Relaxed structures: monolayer ZrNCl on Pd(100)

The learned potential PET-MAD placed the sheet on the contact. DFT then relaxed the sheet and the contact's outer planes.

The sheet on a slab of the contact (Cl20N20Pd75Zr20), relaxed in r2SCAN+rVV10:
135
Lattice="0 6.2417 0 -18.0182 0 0 0 0 30.7286" pbc="T T F"
Pd -12.012 0 7.06
Pd -6.006 0 7.06
Pd 0 0 7.06
Pd -15.616 1.248 7.06
Pd -9.61 1.248 7.06
Pd -3.604 1.248 7.06
Pd -13.213 2.497 7.06
Pd -7.207 2.497 7.06
Pd -1.201 2.497 7.06
Pd -16.817 3.745 7.06
Pd -10.811 3.745 7.06
Pd -4.805 3.745 7.06
Pd -14.415 4.993 7.06
Pd -8.409 4.993 7.06
Pd -2.402 4.993 7.06
Pd -13.814 0.624 9
Pd -7.808 0.624 9
Pd -1.802 0.624 9
Pd -17.418 1.873 9
Pd -11.412 1.873 9
Pd -5.405 1.873 9
Pd -15.015 3.121 9
Pd -9.009 3.121 9
Pd -3.003 3.121 9
Pd -12.613 4.369 9
Pd -6.607 4.369 9
Pd -0.601 4.369 9
Pd -16.216 5.617 9
Pd -10.21 5.617 9
Pd -4.204 5.617 9
Pd -12.012 0 10.95
Pd -6.006 0 10.95
Pd 0 0 10.95
Pd -15.616 1.248 10.95
Pd -9.61 1.248 10.95
Pd -3.604 1.248 10.95
Pd -13.213 2.497 10.95
Pd -7.207 2.497 10.95
Pd -1.201 2.497 10.95
Pd -16.817 3.745 10.95
Pd -10.811 3.745 10.95
Pd -4.805 3.745 10.95
Pd -14.415 4.993 10.95
Pd -8.409 4.993 10.95
Pd -2.402 4.993 10.95
Pd -13.814 0.624 12.899
Pd -7.808 0.624 12.899
Pd -1.802 0.624 12.899
Pd -17.418 1.873 12.899
Pd -11.412 1.873 12.899
Pd -5.405 1.873 12.899
Pd -15.015 3.121 12.899
Pd -9.009 3.121 12.899
Pd -3.003 3.121 12.899
Pd -12.613 4.369 12.899
Pd -6.607 4.369 12.899
Pd -0.601 4.369 12.899
Pd -16.216 5.617 12.899
Pd -10.21 5.617 12.899
Pd -4.204 5.617 12.899
Pd -15.619 1.247 14.846
Pd -9.611 1.248 14.83
Pd -3.596 1.251 14.841
Pd -1.206 2.497 14.838
Pd -4.8 3.745 14.832
Pd -14.417 4.99 14.834
Pd -2.409 4.993 14.844
Pd -12.015 0.001 14.893
Pd -5.999 0.003 14.867
Pd 0.001 0.001 14.862
Pd -13.212 2.495 14.884
Pd -7.21 2.496 14.889
Pd -16.816 3.742 14.877
Pd -10.81 3.751 14.87
Pd -8.4 4.995 14.869
Cl -13.819 2.936 17.422
Cl -10.259 2.944 17.425
Cl -6.662 2.916 17.416
Cl -3.043 2.927 17.423
Cl -17.426 2.967 17.407
Cl -8.458 6.028 17.424
Cl -15.622 6.078 17.421
Cl -12.037 6.068 17.432
Cl -4.869 6.058 17.415
Cl -1.215 6.058 17.404
Zr -15.641 1.901 19.267
Zr -12.042 1.903 19.28
Zr -8.443 1.895 19.279
Zr -4.841 1.889 19.267
Zr -1.235 1.897 19.26
Zr -17.446 5.021 19.261
Zr -13.841 5.026 19.276
Zr -10.241 5.018 19.28
Zr -6.646 5.015 19.273
Zr -3.038 5.01 19.262
N -3.035 0.848 19.686
N -17.447 0.864 19.686
N -13.842 0.863 19.707
N -10.242 0.858 19.707
N -6.645 0.852 19.703
N -15.642 3.984 19.694
N -12.043 3.984 19.71
N -8.443 3.972 19.709
N -4.843 3.971 19.691
N -1.231 3.978 19.686
N -15.649 1.903 21.423
N -12.042 1.901 21.437
N -8.438 1.895 21.435
N -4.836 1.891 21.421
N -1.235 1.896 21.413
N -17.451 5.022 21.415
N -13.846 5.023 21.432
N -10.241 5.02 21.438
N -6.637 5.013 21.429
N -3.036 5.013 21.415
Zr -17.45 0.86 21.866
Zr -13.847 0.862 21.882
Zr -10.241 0.858 21.886
Zr -6.638 0.852 21.88
Zr -3.034 0.853 21.866
Zr -15.649 3.983 21.872
Zr -12.044 3.981 21.886
Zr -8.44 3.975 21.886
Zr -4.836 3.972 21.871
Zr -1.233 3.977 21.865
Cl -17.456 2.94 23.672
Cl -13.853 2.942 23.686
Cl -10.24 2.938 23.692
Cl -6.63 2.933 23.684
Cl -3.031 2.935 23.672
Cl -15.657 6.063 23.679
Cl -12.047 6.061 23.69
Cl -8.434 6.056 23.69
Cl -4.829 6.054 23.677
Cl -1.235 6.058 23.67

The sheet on a slab of the contact (Cl20N20Pd90Zr20), relaxed in r2SCAN+rVV10:
150
Lattice="0 6.2417 0 -18.0182 0 0 0 0 32.7088" pbc="T T F"
Pd -13.814 0.624 7.073
Pd -7.808 0.624 7.073
Pd -1.802 0.624 7.073
Pd -17.418 1.873 7.073
Pd -11.412 1.873 7.073
Pd -5.405 1.873 7.073
Pd -15.015 3.121 7.073
Pd -9.009 3.121 7.073
Pd -3.003 3.121 7.073
Pd -12.613 4.369 7.073
Pd -6.607 4.369 7.073
Pd -0.601 4.369 7.073
Pd -16.216 5.617 7.073
Pd -10.21 5.617 7.073
Pd -4.204 5.617 7.073
Pd -12.012 0 9.017
Pd -6.006 0 9.017
Pd 0 0 9.017
Pd -15.616 1.248 9.017
Pd -9.61 1.248 9.017
Pd -3.604 1.248 9.017
Pd -13.213 2.497 9.017
Pd -7.207 2.497 9.017
Pd -1.201 2.497 9.017
Pd -16.817 3.745 9.017
Pd -10.811 3.745 9.017
Pd -4.805 3.745 9.017
Pd -14.415 4.993 9.017
Pd -8.409 4.993 9.017
Pd -2.402 4.993 9.017
Pd -13.814 0.624 10.965
Pd -7.808 0.624 10.965
Pd -1.802 0.624 10.965
Pd -17.418 1.873 10.965
Pd -11.412 1.873 10.965
Pd -5.405 1.873 10.965
Pd -15.015 3.121 10.965
Pd -9.009 3.121 10.965
Pd -3.003 3.121 10.965
Pd -12.613 4.369 10.965
Pd -6.607 4.369 10.965
Pd -0.601 4.369 10.965
Pd -16.216 5.617 10.965
Pd -10.21 5.617 10.965
Pd -4.204 5.617 10.965
Pd -12.012 0 12.921
Pd -6.006 0 12.921
Pd 0 0 12.921
Pd -15.616 1.248 12.921
Pd -9.61 1.248 12.921
Pd -3.604 1.248 12.921
Pd -13.213 2.497 12.921
Pd -7.207 2.497 12.921
Pd -1.201 2.497 12.921
Pd -16.817 3.745 12.921
Pd -10.811 3.745 12.921
Pd -4.805 3.745 12.921
Pd -14.415 4.993 12.921
Pd -8.409 4.993 12.921
Pd -2.402 4.993 12.921
Pd -13.814 0.624 14.872
Pd -7.808 0.624 14.872
Pd -1.802 0.624 14.872
Pd -17.418 1.873 14.872
Pd -11.412 1.873 14.872
Pd -5.405 1.873 14.872
Pd -15.015 3.121 14.872
Pd -9.009 3.121 14.872
Pd -3.003 3.121 14.872
Pd -12.613 4.369 14.872
Pd -6.607 4.369 14.872
Pd -0.601 4.369 14.872
Pd -16.216 5.617 14.872
Pd -10.21 5.617 14.872
Pd -4.204 5.617 14.872
Pd -12.019 0 16.822
Pd -15.608 1.252 16.84
Pd -9.608 1.25 16.836
Pd -13.207 2.5 16.817
Pd -7.211 2.495 16.818
Pd -1.203 2.496 16.806
Pd -10.816 3.745 16.815
Pd -14.409 4.994 16.808
Pd -2.4 4.998 16.841
Pd -6.011 6.237 16.813
Pd -18.009 0.004 16.851
Pd -3.608 1.248 16.866
Pd -16.82 3.745 16.864
Pd -4.803 3.745 16.86
Pd -8.409 4.989 16.851
Cl -14.468 0.986 19.383
Cl -10.814 0.988 19.367
Cl -7.198 1.005 19.386
Cl -3.614 0.999 19.398
Cl -0.036 0.956 19.39
Cl -16.26 4.089 19.384
Cl -12.641 4.094 19.387
Cl -9.005 4.139 19.372
Cl -5.396 4.109 19.388
Cl -1.835 4.113 19.392
Zr -14.439 3.059 21.236
Zr -10.833 3.067 21.226
Zr -7.22 3.072 21.233
Zr -3.619 3.074 21.247
Zr -0.022 3.066 21.248
Zr -16.243 6.185 21.241
Zr -12.636 6.181 21.229
Zr -9.024 6.191 21.227
Zr -5.419 6.197 21.242
Zr -1.819 6.189 21.249
N -9.026 2.034 21.65
N -16.242 2.022 21.671
N -12.632 2.018 21.654
N -5.421 2.034 21.673
N -1.82 2.029 21.675
N -14.44 5.141 21.658
N -10.829 5.149 21.652
N -0.022 5.143 21.678
N -7.221 5.154 21.659
N -3.621 5.155 21.676
N -14.433 3.061 23.389
N -10.832 3.066 23.378
N -7.229 3.073 23.388
N -3.622 3.072 23.404
N -0.018 3.065 23.404
N -16.235 6.183 23.397
N -12.633 6.183 23.381
N -9.03 6.192 23.381
N -5.425 6.194 23.398
N -1.819 6.191 23.405
Zr -16.235 2.022 23.848
Zr -12.631 2.023 23.833
Zr -9.029 2.03 23.831
Zr -5.426 2.033 23.847
Zr -14.433 5.143 23.839
Zr -10.83 5.147 23.83
Zr -7.228 5.153 23.838
Zr -1.821 2.029 23.854
Zr -0.019 5.146 23.854
Zr -3.623 5.152 23.852
Cl -14.425 0.982 25.645
Cl -10.831 0.987 25.636
Cl -7.236 0.992 25.644
Cl -12.628 4.105 25.639
Cl -9.035 4.111 25.638
Cl -3.627 0.99 25.657
Cl -0.013 0.985 25.658
Cl -16.226 4.104 25.652
Cl -5.433 4.112 25.651
Cl -1.82 4.108 25.66
